Relaxed structures from a DFT study of Cu on Mo's site in free-standing monolayer 2H-MoS2

They can include metastable forms and reference structures, such as a clean host or a free molecule. Learned potentials proposed many of the starting structures, and made any amorphous part.

A slab (CuMo35S72, charge +1, net moment 4 μB), relaxed in r2SCAN+rVV10:
108
Lattice="19.0338 0 0 -9.5169 16.4837 0 0 0 19" pbc="T T F"
S 3.189 1.836 7.947
S 6.358 1.836 7.942
S 9.516 1.836 7.942
S 12.674 1.836 7.941
S 15.844 1.837 7.945
S -1.587 4.581 7.937
S 1.586 4.581 7.937
S 4.767 4.584 7.943
S 7.934 4.585 7.943
S 11.098 4.586 7.942
S 14.266 4.585 7.942
S -3.175 7.322 7.943
S 0 7.321 7.944
S 3.174 7.322 7.943
S 6.348 7.33 7.942
S 9.516 7.333 7.943
S 12.684 7.331 7.942
S -4.756 10.067 7.944
S -1.585 10.065 7.942
S 1.584 10.065 7.942
S 4.755 10.067 7.943
S 7.935 10.081 7.942
S 11.097 10.081 7.942
S -6.314 12.806 7.939
S -3.157 12.81 7.941
S -0.001 12.813 7.941
S 3.156 12.81 7.94
S 6.313 12.806 7.938
S -4.712 15.557 7.932
S -1.574 15.565 7.94
S 1.573 15.565 7.94
S 4.711 15.557 7.93
S -0.001 1.792 7.99
S 9.517 12.857 7.955
S -7.862 15.555 7.965
S 7.861 15.555 7.963
Mo 6.368 0.001 9.5
Mo 9.516 0.002 9.499
Mo 12.665 0.001 9.499
Mo 15.777 -0.002 9.499
Mo 1.614 2.772 9.5
Mo 4.775 2.753 9.5
Mo 7.936 2.753 9.5
Mo 11.097 2.753 9.499
Mo 14.258 2.753 9.499
Mo 17.418 2.772 9.5
Mo 0 5.487 9.5
Mo 3.176 5.493 9.5
Mo 6.35 5.502 9.5
Mo 9.516 5.502 9.5
Mo 12.683 5.502 9.499
Mo 15.857 5.493 9.5
Mo -1.588 8.236 9.5
Mo 1.587 8.236 9.5
Mo 4.76 8.238 9.5
Mo 7.931 8.25 9.5
Mo 11.101 8.25 9.5
Mo 14.273 8.238 9.5
Mo -3.167 10.982 9.5
Mo 0 10.982 9.5
Mo 3.166 10.982 9.499
Mo 6.342 10.984 9.5
Mo 9.516 11.005 9.5
Mo 12.69 10.984 9.5
Mo -7.869 13.73 9.501
Mo -4.735 13.729 9.501
Mo -1.579 13.732 9.5
Mo 1.578 13.732 9.499
Mo 4.734 13.729 9.499
Mo 7.867 13.731 9.5
Cu 9.516 16.318 9.503
Mo -6.26 16.482 9.501
S -0.001 1.792 11.01
S 9.516 12.856 11.046
S -7.859 15.554 11.04
S 7.86 15.555 11.037
S 3.189 1.837 11.055
S 6.359 1.836 11.058
S 9.517 1.836 11.057
S 12.674 1.836 11.058
S 15.844 1.836 11.053
S -1.587 4.581 11.063
S 1.586 4.581 11.063
S 4.767 4.585 11.058
S 7.934 4.585 11.057
S 11.099 4.586 11.057
S 14.266 4.584 11.056
S -3.175 7.322 11.057
S -0.001 7.321 11.055
S 3.174 7.323 11.057
S 6.349 7.331 11.058
S 9.516 7.333 11.056
S 12.684 7.33 11.058
S -4.756 10.067 11.056
S -1.584 10.065 11.057
S 1.584 10.066 11.057
S 4.755 10.067 11.056
S 7.935 10.081 11.058
S 11.097 10.081 11.058
S -6.313 12.806 11.062
S -3.157 12.81 11.059
S 0 12.813 11.057
S 3.156 12.81 11.058
S 6.312 12.806 11.061
S -4.71 15.556 11.07
S -1.573 15.565 11.059
S 1.573 15.565 11.059
S 4.711 15.557 11.068

A slab (CuMo35S72, charge +1), relaxed in r2SCAN+rVV10:
108
Lattice="19.0338 0 0 -9.5169 16.4837 0 0 0 19" pbc="T T F"
S 7.753 15.465 7.74
S 12.675 1.841 7.913
S 15.885 1.864 7.892
S 11.098 4.583 7.939
S 14.278 4.594 7.936
S 6.341 7.309 7.95
S 9.519 7.318 7.939
S 12.692 7.326 7.943
S 1.575 10.062 7.947
S 4.744 10.05 7.926
S 7.932 10.054 7.912
S 11.119 10.066 7.935
S -0.015 12.816 7.947
S 3.138 12.8 7.905
S 6.296 12.76 7.863
S 9.556 12.822 7.889
S 1.559 15.566 7.926
S 4.681 15.555 7.863
S 6.319 1.837 7.999
S 9.501 1.836 7.95
S -1.573 4.613 7.981
S 1.588 4.564 8.022
S 4.751 4.554 7.999
S 7.921 4.573 7.962
S -3.17 7.332 7.956
S 0.003 7.325 7.973
S 3.17 7.313 7.968
S -4.752 10.071 7.955
S -1.59 10.071 7.958
S -6.309 12.814 7.98
S -3.172 12.823 7.973
S -4.772 15.577 8.021
S -1.599 15.572 7.968
S 3.126 1.805 8.11
S -0.011 1.754 8.192
S -8.009 15.597 8.192
Mo 4.74 13.725 9.429
Mo 7.898 13.734 9.353
Mo 6.328 16.452 9.352
Mo 9.52 0.002 9.505
Mo 12.675 0.004 9.463
Mo 7.934 2.749 9.528
Mo 11.104 2.749 9.491
Mo 14.275 2.74 9.465
Mo -1.613 2.802 9.533
Mo 6.348 5.495 9.528
Mo 9.518 5.494 9.503
Mo 12.687 5.494 9.496
Mo 15.851 5.505 9.516
Mo -1.588 8.246 9.52
Mo 1.588 8.248 9.521
Mo 4.763 8.243 9.505
Mo 7.933 8.24 9.49
Mo 11.102 8.239 9.496
Mo 14.272 8.24 9.51
Mo -3.169 10.985 9.52
Mo 0 10.989 9.508
Mo 3.17 10.988 9.485
Mo 6.341 10.974 9.462
Mo 9.512 10.99 9.464
Mo 12.693 10.974 9.515
Mo -7.899 13.684 9.529
Mo -1.58 13.735 9.521
Mo 1.584 13.734 9.485
Mo 6.361 0.003 9.55
Mo 4.76 2.748 9.591
Mo 0.005 5.517 9.556
Mo 3.184 5.507 9.55
Mo -4.738 13.729 9.555
Mo 1.575 2.822 9.671
Mo -6.287 16.437 9.67
Cu 0.382 0.225 9.853
S 8.024 15.62 10.833
S 12.699 1.825 11.032
S 15.86 1.782 10.998
S 14.263 4.557 11.049
S 4.767 10.089 11.042
S 7.931 10.083 11.03
S 11.079 10.072 11.049
S 3.187 12.829 11.027
S 6.353 12.844 10.971
S 9.473 12.841 10.996
S 1.604 15.567 11.043
S 4.784 15.563 10.971
S 6.377 1.835 11.113
S 9.537 1.833 11.065
S -1.61 4.611 11.099
S 4.779 4.604 11.113
S 7.946 4.587 11.076
S 11.106 4.576 11.054
S -3.183 7.332 11.072
S 6.356 7.342 11.065
S 9.517 7.329 11.053
S 12.681 7.32 11.058
S -0.003 7.359 11.091
S 3.187 7.358 11.083
S -4.759 10.06 11.072
S -1.581 10.076 11.074
S 1.596 10.089 11.063
S -6.331 12.784 11.097
S -3.146 12.802 11.091
S 0.018 12.821 11.063
S -4.663 15.531 11.15
S -1.552 15.564 11.083
S 3.197 1.845 11.194
S 1.603 4.681 11.151
S 0.003 2.044 11.26
S -7.751 15.467 11.257

A slab (CuMo35S72, charge +2, net moment 1 μB), relaxed in HSE06:
108
Lattice="18.902 0 0 -9.451 16.3696 0 0 0 19" pbc="T T F"
S 9.451 12.706 7.841
S -7.74 15.376 7.798
S 7.739 15.375 7.798
S 6.29 1.834 7.929
S 9.451 1.826 7.923
S 12.611 1.834 7.929
S 4.72 4.539 7.938
S 7.874 4.542 7.925
S 11.028 4.542 7.926
S 14.181 4.539 7.938
S -3.148 7.271 7.929
S 0 7.279 7.937
S 3.148 7.272 7.929
S 6.297 7.257 7.915
S 9.451 7.256 7.909
S 12.604 7.257 7.915
S -4.713 9.982 7.901
S -1.57 9.998 7.914
S 1.57 9.998 7.915
S 4.713 9.982 7.901
S 7.87 9.974 7.884
S 11.031 9.974 7.884
S -6.245 12.677 7.86
S -3.128 12.721 7.897
S 0 12.732 7.909
S 3.128 12.722 7.897
S 6.245 12.678 7.861
S -4.68 15.455 7.89
S -1.566 15.468 7.914
S 1.566 15.468 7.914
S 4.679 15.455 7.891
S 3.104 1.832 7.972
S 15.797 1.833 7.971
S -1.568 4.561 7.979
S 1.568 4.561 7.979
S -0.001 1.835 8.062
Cu 9.451 16.065 9.213
Mo 6.298 10.894 9.436
Mo 9.451 10.902 9.416
Mo 12.603 10.894 9.436
Mo -7.822 13.605 9.372
Mo -4.711 13.627 9.435
Mo 4.71 13.627 9.436
Mo 7.822 13.606 9.372
Mo -6.253 16.333 9.443
Mo 6.253 16.333 9.443
Mo 6.308 0.004 9.462
Mo 9.451 0.005 9.469
Mo 12.594 0.004 9.463
Mo 4.717 2.727 9.496
Mo 7.875 2.727 9.477
Mo 11.026 2.727 9.477
Mo 14.184 2.727 9.496
Mo 0 5.494 9.519
Mo 3.164 5.471 9.495
Mo 6.301 5.452 9.478
Mo 9.451 5.451 9.471
Mo 12.6 5.452 9.478
Mo 15.738 5.471 9.495
Mo -1.577 8.195 9.479
Mo 1.576 8.195 9.479
Mo 4.73 8.181 9.466
Mo 7.877 8.175 9.453
Mo 11.025 8.175 9.453
Mo 14.172 8.181 9.466
Mo -3.149 10.91 9.455
Mo 0 10.917 9.463
Mo 3.148 10.91 9.455
Mo -1.572 13.642 9.458
Mo 1.571 13.642 9.458
Mo -1.552 2.794 9.582
Mo 1.551 2.795 9.584
S 9.451 12.752 10.924
S -7.879 15.453 10.889
S 7.879 15.454 10.89
S 6.304 1.814 11.029
S 9.451 1.818 11.026
S 12.597 1.814 11.03
S 4.737 4.548 11.042
S 7.88 4.546 11.026
S 11.021 4.546 11.026
S 14.164 4.548 11.042
S -3.163 7.299 11.031
S 0 7.321 11.046
S 3.163 7.3 11.03
S 6.31 7.278 11.017
S 9.451 7.276 11.01
S 12.592 7.278 11.017
S -4.732 10.006 11.003
S -1.579 10.019 11.017
S 1.578 10.019 11.017
S 4.732 10.006 11.003
S 7.887 10.005 10.986
S 11.015 10.005 10.986
S -6.298 12.718 10.971
S -3.149 12.728 11.001
S 0 12.736 11.011
S 3.149 12.728 11.002
S 6.299 12.718 10.972
S -4.704 15.433 10.999
S 4.703 15.433 11
S -1.573 15.458 11.014
S 1.572 15.458 11.014
S 3.145 1.784 11.05
S 15.757 1.785 11.05
S -1.6 4.635 11.079
S 1.6 4.636 11.079
S 0.001 2.066 11.202

A slab (CuMo35S72, charge +2, net moment 3 μB), relaxed in HSE06:
108
Lattice="18.902 0 0 -9.451 16.3696 0 0 0 19" pbc="T T F"
S 6.322 1.827 7.949
S 9.457 1.824 7.949
S 12.602 1.824 7.95
S 14.175 4.541 7.949
S -1.571 4.566 7.945
S 1.589 4.573 7.941
S 4.743 4.561 7.949
S 7.887 4.553 7.949
S 3.154 7.279 7.949
S 6.308 7.278 7.949
S 12.6 7.274 7.949
S 1.567 9.998 7.95
S 4.716 9.991 7.95
S 7.88 10 7.949
S 11.021 10.004 7.949
S -6.282 12.725 7.945
S -0.009 12.728 7.95
S 3.124 12.717 7.947
S 6.251 12.692 7.941
S 4.668 15.436 7.941
S 7.763 15.393 7.95
S -4.698 15.459 7.942
S -1.57 15.462 7.949
S 1.56 15.459 7.95
S 0.021 1.836 7.984
S 3.182 1.837 7.951
S 15.768 1.8 7.961
S 11.03 4.549 7.95
S -3.155 7.273 7.953
S -0.001 7.28 7.95
S 9.455 7.276 7.95
S -4.73 10.001 7.953
S -1.581 10.001 7.95
S -3.147 12.729 7.95
S 9.443 12.752 7.96
S -7.851 15.468 7.982
Mo 3.214 0.019 9.5
Mo 6.316 0.006 9.5
Mo 9.449 0.005 9.5
Mo 12.583 0.001 9.5
Mo 4.751 2.743 9.5
Mo 7.889 2.735 9.5
Mo 11.03 2.73 9.5
Mo 14.181 2.724 9.501
Mo -1.552 2.772 9.501
Mo 1.625 2.775 9.501
Mo 15.748 5.45 9.501
Mo 0.004 5.463 9.501
Mo 3.163 5.467 9.5
Mo 6.314 5.464 9.5
Mo 9.458 5.46 9.5
Mo 12.604 5.457 9.501
Mo -1.579 8.184 9.501
Mo 1.575 8.183 9.5
Mo 4.728 8.18 9.5
Mo 7.88 8.186 9.5
Mo 11.028 8.186 9.5
Mo 14.171 8.181 9.501
Mo -3.153 10.911 9.501
Mo -0.007 10.909 9.5
Mo 3.14 10.904 9.5
Mo 6.292 10.895 9.5
Mo 9.449 10.917 9.5
Mo 12.593 10.913 9.5
Mo -7.828 13.637 9.5
Mo -4.719 13.641 9.5
Mo -1.577 13.642 9.5
Mo 1.562 13.637 9.5
Mo 4.692 13.622 9.5
Mo 7.796 13.596 9.499
Mo 6.224 16.321 9.5
Cu 9.318 16.299 9.499
S 0.022 1.838 11.02
S 3.183 1.837 11.049
S 15.768 1.8 11.04
S -3.155 7.273 11.048
S -4.73 10.001 11.048
S 9.443 12.753 11.039
S 7.764 15.394 11.048
S -7.852 15.469 11.018
S 6.322 1.827 11.051
S 9.457 1.824 11.052
S 12.602 1.823 11.051
S 11.03 4.549 11.05
S 14.175 4.541 11.052
S -1.57 4.566 11.056
S 1.589 4.573 11.059
S 4.743 4.561 11.051
S 7.887 4.553 11.051
S -0.001 7.28 11.051
S 3.154 7.279 11.052
S 6.308 7.278 11.052
S 9.455 7.276 11.05
S 12.6 7.274 11.052
S -1.58 10.001 11.051
S 1.567 9.998 11.051
S 4.716 9.991 11.051
S 7.88 10 11.051
S 11.02 10.004 11.052
S -6.283 12.726 11.056
S -3.147 12.729 11.051
S -0.009 12.728 11.051
S 3.124 12.717 11.053
S 6.251 12.693 11.059
S 4.669 15.436 11.059
S -4.698 15.459 11.059
S -1.57 15.462 11.052
S 1.56 15.459 11.051

A slab (CuMo35S72, charge +2, net moment 1 μB), relaxed in HSE06:
108
Lattice="18.902 0 0 -9.451 16.3696 0 0 0 19" pbc="T T F"
S 6.327 1.83 7.949
S 9.46 1.825 7.948
S 12.604 1.824 7.949
S 14.178 4.541 7.949
S -1.568 4.564 7.943
S 1.592 4.576 7.939
S 4.748 4.564 7.949
S 7.891 4.556 7.949
S 11.033 4.551 7.95
S 3.156 7.28 7.948
S 6.311 7.28 7.948
S 12.602 7.275 7.948
S -1.581 10 7.949
S 1.566 9.997 7.949
S 4.716 9.99 7.949
S 7.881 10.003 7.949
S 11.021 10.008 7.949
S -6.282 12.73 7.943
S -3.146 12.729 7.95
S -0.01 12.727 7.949
S 3.121 12.715 7.946
S 6.246 12.689 7.939
S 4.661 15.433 7.939
S 7.747 15.385 7.947
S -4.692 15.46 7.939
S -1.568 15.463 7.948
S 1.558 15.458 7.948
S 0.027 1.828 7.991
S 3.189 1.841 7.951
S 15.772 1.797 7.962
S -3.153 7.272 7.952
S 0 7.28 7.95
S 9.458 7.279 7.95
S -4.73 10.002 7.952
S 9.442 12.76 7.962
S -7.853 15.478 7.989
Mo 3.228 0.022 9.5
Mo 6.319 0.008 9.5
Mo 9.45 0.006 9.5
Mo 12.58 0.001 9.499
Mo 4.758 2.747 9.5
Mo 7.894 2.737 9.5
Mo 11.033 2.731 9.5
Mo 14.183 2.723 9.499
Mo -1.547 2.772 9.5
Mo 1.633 2.784 9.5
Mo 15.751 5.448 9.5
Mo 0.006 5.461 9.5
Mo 3.166 5.469 9.5
Mo 6.318 5.467 9.5
Mo 9.461 5.462 9.5
Mo 12.607 5.458 9.5
Mo -1.578 8.184 9.5
Mo 1.576 8.183 9.5
Mo 4.73 8.181 9.5
Mo 7.882 8.189 9.5
Mo 11.03 8.189 9.5
Mo 14.172 8.182 9.5
Mo -3.152 10.911 9.5
Mo -0.007 10.909 9.5
Mo 3.138 10.902 9.5
Mo 6.291 10.894 9.5
Mo 9.45 10.921 9.5
Mo 12.594 10.917 9.5
Mo -7.824 13.643 9.5
Mo -4.718 13.644 9.5
Mo -1.576 13.643 9.5
Mo 1.56 13.636 9.5
Mo 4.687 13.619 9.499
Mo 7.786 13.595 9.499
Mo 6.216 16.315 9.499
Cu 9.28 16.273 9.499
S 0.027 1.83 11.011
S 3.189 1.841 11.049
S 15.771 1.797 11.037
S 11.033 4.551 11.05
S -3.153 7.272 11.047
S 0 7.28 11.05
S 9.458 7.279 11.05
S -4.73 10.002 11.047
S -3.147 12.729 11.05
S 9.442 12.76 11.037
S -7.853 15.478 11.01
S 6.327 1.83 11.051
S 9.461 1.825 11.051
S 12.604 1.824 11.05
S 14.178 4.54 11.051
S -1.568 4.564 11.056
S 1.592 4.576 11.061
S 4.748 4.564 11.051
S 7.891 4.556 11.051
S 3.156 7.28 11.052
S 6.311 7.28 11.052
S 12.602 7.275 11.051
S -1.581 10 11.05
S 1.566 9.997 11.051
S 4.716 9.99 11.051
S 7.881 10.003 11.051
S 11.021 10.008 11.051
S -6.282 12.73 11.056
S -0.01 12.727 11.051
S 3.121 12.715 11.053
S 6.245 12.689 11.06
S 4.661 15.434 11.06
S 7.748 15.386 11.052
S -4.692 15.46 11.061
S -1.568 15.463 11.051
S 1.559 15.458 11.051

A slab (CuMo35S72, charge +1, net moment 2 μB), relaxed in HSE06:
108
Lattice="18.902 0 0 -9.451 16.3696 0 0 0 19" pbc="T T F"
S -7.771 15.413 7.834
S 7.715 15.361 7.823
S 6.306 1.833 7.935
S 9.459 1.825 7.932
S 12.619 1.83 7.941
S 7.882 4.545 7.931
S 11.035 4.542 7.933
S 14.19 4.536 7.945
S 4.729 4.553 7.943
S -3.144 7.268 7.936
S 0 7.272 7.945
S 3.146 7.271 7.934
S 6.3 7.263 7.922
S 9.455 7.261 7.915
S 12.609 7.26 7.922
S -4.715 9.988 7.909
S -1.573 9.996 7.922
S 1.564 9.994 7.922
S 4.706 9.978 7.908
S 7.871 9.982 7.893
S 11.03 9.985 7.892
S -6.256 12.698 7.873
S -3.134 12.726 7.907
S -0.006 12.73 7.918
S 3.118 12.717 7.907
S 6.231 12.67 7.873
S 9.447 12.727 7.865
S 4.669 15.448 7.908
S -4.687 15.466 7.901
S -1.567 15.467 7.922
S 1.562 15.464 7.924
S 15.801 1.818 7.984
S 3.142 1.854 7.959
S -1.56 4.542 7.986
S 1.575 4.557 7.977
S 0.013 1.793 8.074
Cu 9.395 16.017 9.258
Mo 3.2 0.01 9.446
Mo 6.289 10.888 9.444
Mo 9.45 10.91 9.425
Mo 12.602 10.904 9.442
Mo -7.82 13.629 9.396
Mo -4.715 13.635 9.445
Mo 4.696 13.617 9.448
Mo 7.796 13.597 9.394
Mo 6.314 0.003 9.472
Mo 9.45 0.003 9.477
Mo 4.736 2.738 9.496
Mo 7.885 2.731 9.483
Mo 11.033 2.727 9.485
Mo 14.193 2.726 9.505
Mo -3.157 5.466 9.5
Mo 0.004 5.484 9.522
Mo 3.165 5.475 9.5
Mo 6.31 5.457 9.483
Mo 9.458 5.455 9.476
Mo 12.607 5.452 9.483
Mo -1.576 8.192 9.485
Mo 1.574 8.19 9.485
Mo 4.727 8.18 9.472
Mo 7.88 8.18 9.458
Mo 11.029 8.181 9.458
Mo 14.175 8.184 9.47
Mo -3.15 10.912 9.461
Mo -0.005 10.914 9.471
Mo 3.141 10.905 9.463
Mo -1.575 13.643 9.466
Mo 1.564 13.638 9.467
Mo 6.242 16.328 9.459
Mo 3.136 16.367 9.475
Mo -1.527 2.769 9.591
Mo 1.591 2.775 9.566
S 9.446 12.76 10.937
S 7.821 15.404 10.939
S -7.897 15.468 10.908
S 3.176 1.801 11.049
S 6.316 1.817 11.033
S 9.457 1.819 11.032
S 12.603 1.814 11.037
S 11.028 4.548 11.031
S 14.173 4.548 11.048
S 4.744 4.558 11.044
S 7.888 4.55 11.03
S -3.16 7.295 11.034
S 0 7.311 11.05
S 3.16 7.296 11.037
S 6.312 7.282 11.02
S 9.456 7.281 11.013
S 12.597 7.281 11.019
S -4.734 10.009 11.006
S -1.582 10.016 11.022
S 1.572 10.013 11.023
S 4.724 9.999 11.01
S 7.887 10.008 10.991
S 11.016 10.013 10.99
S -6.298 12.727 10.982
S -3.154 12.731 11.007
S -0.007 12.733 11.019
S 3.136 12.72 11.012
S 6.277 12.7 10.987
S -4.715 15.446 11.006
S 4.69 15.425 11.013
S -1.573 15.457 11.023
S 1.566 15.454 11.024
S 15.758 1.773 11.057
S -1.591 4.619 11.08
S 1.604 4.613 11.079
S 0.009 2.01 11.177

A slab (CuMo35S72, charge +1, net moment 4 μB), relaxed in HSE06:
108
Lattice="18.902 0 0 -9.451 16.3696 0 0 0 19" pbc="T T F"
S 6.317 1.825 7.949
S -1.576 4.553 7.943
S 1.576 4.553 7.942
S 4.736 4.556 7.949
S 7.881 4.556 7.95
S 3.152 7.274 7.95
S 6.306 7.282 7.949
S 12.597 7.282 7.95
S -1.572 9.996 7.949
S 1.572 9.996 7.949
S 7.881 10.013 7.95
S -6.264 12.716 7.944
S -3.132 12.722 7.948
S 0 12.725 7.949
S 3.132 12.722 7.949
S 6.263 12.716 7.945
S -4.674 15.448 7.938
S 4.675 15.449 7.94
S -1.561 15.458 7.948
S 1.562 15.458 7.949
S -0.001 1.786 7.995
S 3.17 1.826 7.954
S 9.452 1.824 7.95
S 12.586 1.824 7.951
S 15.733 1.826 7.957
S 11.023 4.555 7.951
S 14.167 4.555 7.952
S -3.152 7.273 7.951
S 0 7.271 7.952
S 9.451 7.284 7.951
S -4.721 9.998 7.951
S 4.721 9.998 7.951
S 11.021 10.014 7.95
S 9.451 12.771 7.965
S -7.795 15.442 7.964
S 7.793 15.442 7.965
Mo 3.24 0 9.499
Mo 6.327 0.001 9.499
Mo 9.451 0.002 9.5
Mo 12.576 0.001 9.501
Mo 15.664 -0.001 9.501
Mo 4.744 2.737 9.498
Mo 7.882 2.736 9.499
Mo 11.02 2.736 9.5
Mo 14.158 2.737 9.501
Mo 1.605 2.758 9.499
Mo 17.298 2.758 9.5
Mo 0 5.45 9.5
Mo 3.154 5.457 9.499
Mo 6.307 5.466 9.499
Mo 9.451 5.466 9.499
Mo 12.595 5.466 9.5
Mo 15.748 5.457 9.5
Mo -1.576 8.18 9.5
Mo 1.576 8.18 9.499
Mo 4.727 8.182 9.499
Mo 7.877 8.195 9.499
Mo 11.025 8.195 9.5
Mo 14.175 8.182 9.5
Mo -6.296 10.91 9.5
Mo -3.143 10.906 9.5
Mo 0 10.906 9.5
Mo 3.143 10.906 9.5
Mo 6.296 10.909 9.5
Mo 9.451 10.93 9.5
Mo -7.804 13.637 9.499
Mo -4.699 13.633 9.499
Mo -1.567 13.638 9.5
Mo 1.567 13.638 9.5
Mo 4.698 13.632 9.501
Mo 7.803 13.636 9.5
Cu 9.447 16.169 9.501
S 0 1.787 11.005
S 3.17 1.826 11.043
S 6.316 1.825 11.049
S 9.451 1.825 11.05
S 15.733 1.826 11.045
S 4.736 4.556 11.048
S 7.88 4.556 11.048
S 11.022 4.556 11.049
S 14.167 4.556 11.05
S -3.152 7.274 11.049
S 0 7.271 11.047
S 3.153 7.273 11.048
S 6.306 7.282 11.049
S 9.451 7.284 11.048
S 12.597 7.282 11.05
S -4.721 9.998 11.048
S -1.573 9.996 11.05
S 1.572 9.996 11.05
S 4.721 9.997 11.048
S 7.881 10.013 11.049
S 11.021 10.014 11.049
S 9.451 12.771 11.034
S -7.793 15.443 11.035
S 7.795 15.441 11.036
S 12.585 1.825 11.051
S -1.576 4.553 11.057
S 1.577 4.553 11.056
S -6.264 12.716 11.055
S -3.133 12.722 11.051
S 0 12.724 11.05
S 3.132 12.721 11.052
S 6.264 12.715 11.055
S -4.674 15.449 11.06
S 4.675 15.448 11.062
S -1.561 15.458 11.051
S 1.561 15.458 11.052

A slab (CuMo35S72, charge +1), relaxed in HSE06:
108
Lattice="18.902 0 0 -9.451 16.3696 0 0 0 19" pbc="T T F"
S 9.455 12.745 7.73
S 7.875 4.542 7.847
S 11.034 4.542 7.847
S 6.296 7.259 7.835
S 9.455 7.261 7.821
S 12.613 7.259 7.835
S -4.699 9.98 7.823
S -1.563 9.992 7.845
S 1.57 9.992 7.844
S 4.706 9.981 7.822
S 7.869 9.986 7.791
S 11.041 9.986 7.791
S -6.214 12.674 7.781
S -3.115 12.721 7.825
S 0.004 12.728 7.84
S 3.122 12.721 7.825
S 6.221 12.674 7.781
S -7.713 15.369 7.751
S 7.718 15.369 7.75
S -4.681 15.466 7.838
S -1.562 15.466 7.845
S 1.569 15.466 7.845
S 4.688 15.466 7.839
S 3.097 1.821 7.926
S 6.287 1.833 7.864
S 9.455 1.826 7.852
S 12.622 1.833 7.864
S 15.812 1.821 7.927
S -1.562 4.538 7.938
S 1.569 4.537 7.938
S 4.717 4.534 7.872
S 14.192 4.534 7.872
S -3.138 7.264 7.86
S 0.004 7.267 7.874
S 3.145 7.264 7.859
S 0.003 1.77 8.089
Mo 9.455 10.923 9.308
Mo -7.797 13.631 9.252
Mo 7.806 13.631 9.252
Mo 6.322 0.002 9.399
Mo 9.455 0.004 9.397
Mo 12.587 0.003 9.399
Mo 4.72 2.728 9.435
Mo 7.879 2.731 9.402
Mo 11.03 2.731 9.402
Mo 14.189 2.728 9.435
Mo 3.169 5.472 9.433
Mo 6.306 5.455 9.401
Mo 9.455 5.457 9.387
Mo 12.603 5.455 9.401
Mo 15.74 5.472 9.433
Mo -4.723 8.182 9.388
Mo -1.571 8.191 9.411
Mo 1.578 8.191 9.411
Mo 4.73 8.183 9.388
Mo 7.882 8.185 9.363
Mo 11.027 8.185 9.363
Mo -6.288 10.891 9.353
Mo -3.14 10.908 9.382
Mo 0.004 10.913 9.394
Mo 3.147 10.908 9.382
Mo 6.295 10.892 9.352
Mo -4.691 13.625 9.363
Mo -1.564 13.639 9.389
Mo 1.571 13.639 9.389
Mo 4.698 13.625 9.363
Mo -6.259 16.33 9.401
Mo 6.267 16.329 9.401
Mo -1.544 2.773 9.547
Mo 1.551 2.771 9.547
Mo 0.003 5.492 9.466
Cu 0.004 0.28 9.971
S 9.455 12.789 10.794
S 9.454 1.822 10.949
S 7.887 4.554 10.946
S 11.022 4.554 10.946
S 6.32 7.288 10.932
S 9.454 7.288 10.919
S 12.589 7.288 10.932
S -4.729 10.005 10.924
S -1.575 10.016 10.946
S 1.582 10.016 10.946
S 4.736 10.006 10.924
S 7.901 10.022 10.889
S 11.008 10.022 10.889
S -6.297 12.718 10.878
S -3.14 12.723 10.931
S 0.004 12.732 10.942
S 3.148 12.723 10.931
S 6.304 12.718 10.878
S -7.803 15.399 10.902
S -4.68 15.428 10.935
S 4.687 15.428 10.935
S 7.811 15.399 10.902
S -1.562 15.455 10.946
S 1.569 15.455 10.946
S 3.173 1.783 11.004
S 6.315 1.817 10.96
S 12.594 1.817 10.96
S 15.737 1.783 11.004
S -1.606 4.643 11.022
S 1.613 4.642 11.021
S 4.748 4.555 10.974
S 14.161 4.555 10.974
S -3.163 7.304 10.961
S 0.004 7.323 10.983
S 3.17 7.304 10.961
S 0.003 2.161 11.27
